Relaxed surfaces of GeSn2Mo3O12 (Pnma)

Miller indices refer to the conventional cell with roughly a = 9.1 Å, b = 17.5 Å, c = 7.9 Å. A slab's termination, or an adsorbate's site, needn't be the most stable one. Unless it was free, the lattice is the bulk crystal's, which may come from another functional.

A (100) slab (8 Ge, 24 Mo, 96 O and 16 Sn atoms), relaxed in r2SCAN:
144
Lattice="7.8628 0 0 0 17.5741 0 0 0 33.0835" pbc="T T F"
Sn 1.098 10.237 7.458
Sn 1.098 16.124 7.458
Ge 1.192 4.394 7.669
O 4.21 1.529 8.018
O 4.21 7.258 8.018
O 4.381 13.181 8.284
O 1.862 0.06 8.7
O 7.408 4.394 8.685
O 1.862 8.727 8.7
O 7.273 10.312 8.735
O 1.952 11.685 8.655
O 1.952 14.677 8.655
O 7.273 16.05 8.735
O 1.882 3.022 8.774
O 1.882 5.765 8.774
Mo 2.864 1.518 9.04
Mo 2.864 7.269 9.04
Mo 2.889 13.181 9.094
Mo 6.853 4.394 10.38
Mo 6.803 10.308 10.451
Mo 6.803 16.053 10.451
O 3.389 1.465 10.736
O 5.88 2.951 10.669
O 5.88 5.836 10.669
O 3.389 7.322 10.736
O 5.797 8.887 10.77
O 5.886 11.795 10.84
O 3.159 13.181 10.824
O 5.886 14.567 10.84
O 5.797 17.474 10.77
O 0.359 10.255 11.441
O 0.359 16.106 11.441
O 0.375 4.394 11.463
Sn 2.715 10.316 11.872
Sn 2.715 16.045 11.872
Ge 2.371 4.394 11.972
Sn 5.205 1.489 12.102
Sn 5.205 7.298 12.102
Ge 5.569 13.181 12.14
O 7.578 1.443 12.502
O 7.578 7.344 12.502
O 7.494 13.181 12.613
O 2.136 0.059 13.232
O 2.036 3.01 13.244
O 4.626 4.394 13.246
O 2.036 5.777 13.244
O 2.136 8.728 13.232
O 4.573 10.278 13.305
O 2.06 11.704 13.34
O 2.06 14.657 13.34
O 4.573 16.084 13.305
Mo 1.111 1.482 13.532
Mo 1.111 7.305 13.532
Mo 1.104 13.181 13.621
Mo 5.038 4.394 14.928
Mo 4.997 10.29 15.011
Mo 4.997 16.071 15.011
O 0.623 1.436 15.218
O 5.998 2.925 15.223
O 5.998 5.862 15.223
O 0.623 7.351 15.218
O 6.017 8.866 15.317
O 0.701 13.181 15.299
O 6.017 17.495 15.317
O 5.911 11.799 15.367
O 5.911 14.563 15.367
O 3.576 4.394 15.949
O 3.561 10.236 15.993
O 3.561 16.125 15.993
Ge 1.658 4.394 16.409
Sn 1.252 10.275 16.408
Sn 1.252 16.086 16.408
Sn 6.611 1.488 16.676
Sn 6.611 7.299 16.676
Ge 6.205 13.181 16.674
O 4.302 1.449 17.09
O 4.302 7.338 17.09
O 4.287 13.181 17.134
O 1.952 3.011 17.717
O 1.952 5.776 17.717
O 1.846 0.079 17.766
O 7.162 4.394 17.784
O 1.846 8.708 17.766
O 7.24 10.223 17.866
O 1.865 11.712 17.86
O 1.865 14.649 17.86
O 7.24 16.138 17.866
Mo 2.866 1.503 18.073
Mo 2.866 7.284 18.073
Mo 2.825 13.181 18.156
Mo 6.759 4.394 19.462
Mo 6.752 10.269 19.552
Mo 6.752 16.092 19.552
O 5.803 2.917 19.743
O 5.803 5.87 19.743
O 3.29 1.491 19.778
O 3.29 7.297 19.778
O 5.827 11.797 19.84
O 3.236 13.181 19.837
O 5.827 14.565 19.84
O 5.727 8.846 19.851
O 5.727 17.515 19.851
O 0.368 4.394 20.471
O 0.285 10.23 20.582
O 0.285 16.131 20.582
Ge 2.294 4.394 20.944
Sn 2.658 10.276 20.981
Sn 2.658 16.085 20.981
Ge 5.492 13.181 21.111
Sn 5.148 1.529 21.212
Sn 5.148 7.258 21.212
O 7.503 1.468 21.642
O 7.503 7.319 21.642
O 7.488 13.181 21.62
O 1.977 3.007 22.244
O 1.977 5.78 22.244
O 2.066 0.1 22.314
O 4.704 4.394 22.259
O 2.066 8.687 22.314
O 4.474 10.252 22.348
O 4.474 16.109 22.348
O 1.982 11.738 22.415
O 1.982 14.623 22.415
Mo 1.059 1.521 22.633
Mo 1.059 7.266 22.633
Mo 1.01 13.181 22.704
Mo 4.974 4.394 23.99
Mo 4.998 10.305 24.043
Mo 4.998 16.056 24.043
O 0.59 1.525 24.348
O 0.59 7.263 24.348
O 5.981 11.809 24.31
O 5.981 14.552 24.31
O 5.91 2.897 24.429
O 5.91 5.89 24.429
O 6 8.847 24.383
O 0.455 13.181 24.399
O 6 17.514 24.383
O 3.482 4.394 24.799
O 3.652 10.316 25.066
O 3.652 16.045 25.066
Ge 6.671 13.181 25.414
Sn 6.765 1.45 25.626
Sn 6.765 7.337 25.626

A (100) slab (8 Ge, 24 Mo, 96 O and 16 Sn atoms), relaxed in r2SCAN:
144
Lattice="7.8628 0 0 0 17.5741 0 0 0 34.7578" pbc="T T F"
O 7.444 4.394 7.372
O 7.316 10.349 7.391
O 7.316 16.013 7.391
Mo 6.807 4.394 8.93
Mo 6.816 10.304 9
Mo 6.816 16.057 9
O 5.827 2.908 9.161
O 5.827 5.879 9.161
O 5.799 8.838 9.26
O 5.799 17.523 9.26
O 5.872 11.81 9.374
O 5.872 14.551 9.374
O 0.391 10.232 10.047
O 0.391 16.13 10.047
O 0.302 4.394 10.13
Sn 2.56 10.238 10.324
Sn 2.56 16.123 10.324
Ge 2.18 4.394 10.434
Sn 5.323 1.475 10.605
Sn 5.323 7.312 10.605
Ge 5.566 13.181 10.628
O 7.41 1.473 11.193
O 7.41 7.314 11.193
O 7.452 13.181 11.209
O 2.06 0.109 11.719
O 2.06 8.678 11.719
O 1.963 3.001 11.755
O 4.665 4.394 11.841
O 1.963 5.786 11.755
O 2.073 11.729 11.751
O 2.073 14.632 11.751
O 4.548 10.214 11.868
O 4.548 16.147 11.868
Mo 1.042 1.506 12.124
Mo 1.042 7.281 12.124
Mo 1.11 13.181 12.133
Mo 5.048 4.394 13.516
Mo 4.98 10.269 13.551
Mo 4.98 16.093 13.551
O 0.706 1.45 13.83
O 6.004 2.918 13.823
O 6.004 5.869 13.823
O 0.706 7.337 13.83
O 0.814 13.181 13.833
O 6.011 8.846 13.878
O 5.887 11.795 13.877
O 5.887 14.566 13.877
O 6.011 17.516 13.878
O 3.569 4.394 14.523
O 3.537 10.223 14.54
O 3.537 16.138 14.54
Sn 1.273 10.266 14.941
Sn 1.273 16.095 14.941
Ge 1.661 4.394 14.999
Ge 6.176 13.181 15.178
Sn 6.538 1.47 15.292
Sn 6.538 7.317 15.292
O 4.296 1.44 15.676
O 4.296 7.347 15.676
O 4.27 13.181 15.665
O 1.827 0.07 16.341
O 1.949 3.013 16.312
O 1.949 5.774 16.312
O 1.827 8.718 16.341
O 7.138 4.394 16.399
O 7.196 10.248 16.405
O 1.845 11.704 16.4
O 1.845 14.657 16.4
O 7.196 16.113 16.405
Mo 2.848 1.494 16.655
Mo 2.848 7.293 16.655
Mo 2.803 13.181 16.684
Mo 6.734 4.394 18.074
Mo 6.779 10.281 18.103
Mo 6.779 16.08 18.103
O 3.264 1.461 18.353
O 5.776 2.917 18.358
O 5.776 5.87 18.358
O 3.264 7.326 18.353
O 5.759 8.857 18.417
O 5.88 11.8 18.446
O 3.206 13.181 18.359
O 5.88 14.561 18.446
O 5.759 17.505 18.417
O 0.338 4.394 19.093
O 0.365 10.227 19.082
O 0.365 16.134 19.082
Sn 2.607 10.257 19.466
Sn 2.607 16.104 19.466
Ge 2.245 4.394 19.58
Sn 5.204 1.479 19.817
Sn 5.204 7.308 19.817
Ge 5.592 13.181 19.759
O 7.469 1.436 20.218
O 7.469 7.351 20.218
O 7.5 13.181 20.235
O 2.08 0.059 20.88
O 1.956 3.008 20.881
O 4.745 4.394 20.925
O 1.956 5.779 20.881
O 2.08 8.728 20.88
O 4.637 10.237 20.928
O 2.072 11.705 20.935
O 2.072 14.656 20.935
O 4.637 16.124 20.928
Mo 1.049 1.482 21.207
Mo 1.049 7.306 21.207
Mo 1.117 13.181 21.242
Mo 5.041 4.394 22.625
Mo 4.974 10.293 22.634
Mo 4.974 16.068 22.634
O 0.617 1.427 22.89
O 0.617 7.36 22.89
O 0.734 13.181 22.917
O 6.004 2.942 23.006
O 6.004 5.845 23.006
O 5.992 8.896 23.038
O 5.894 11.788 23.003
O 5.894 14.573 23.003
O 5.992 17.465 23.038
O 3.521 4.394 23.549
O 3.479 10.26 23.565
O 3.479 16.101 23.565
Ge 1.635 4.394 24.129
Sn 1.391 10.262 24.152
Sn 1.391 16.099 24.152
Ge 6.112 13.181 24.324
Sn 6.491 1.451 24.434
Sn 6.491 7.336 24.434
O 4.233 13.181 24.628
O 4.322 1.445 24.71
O 4.322 7.342 24.71
O 1.941 3.023 25.383
O 1.941 5.764 25.383
O 1.867 0.051 25.498
O 1.867 8.736 25.498
O 1.896 11.696 25.597
O 1.896 14.666 25.597
Mo 2.885 1.517 25.758
Mo 2.885 7.27 25.758
Mo 2.875 13.181 25.827
O 3.384 1.561 27.367
O 3.384 7.226 27.367
O 3.512 13.181 27.385
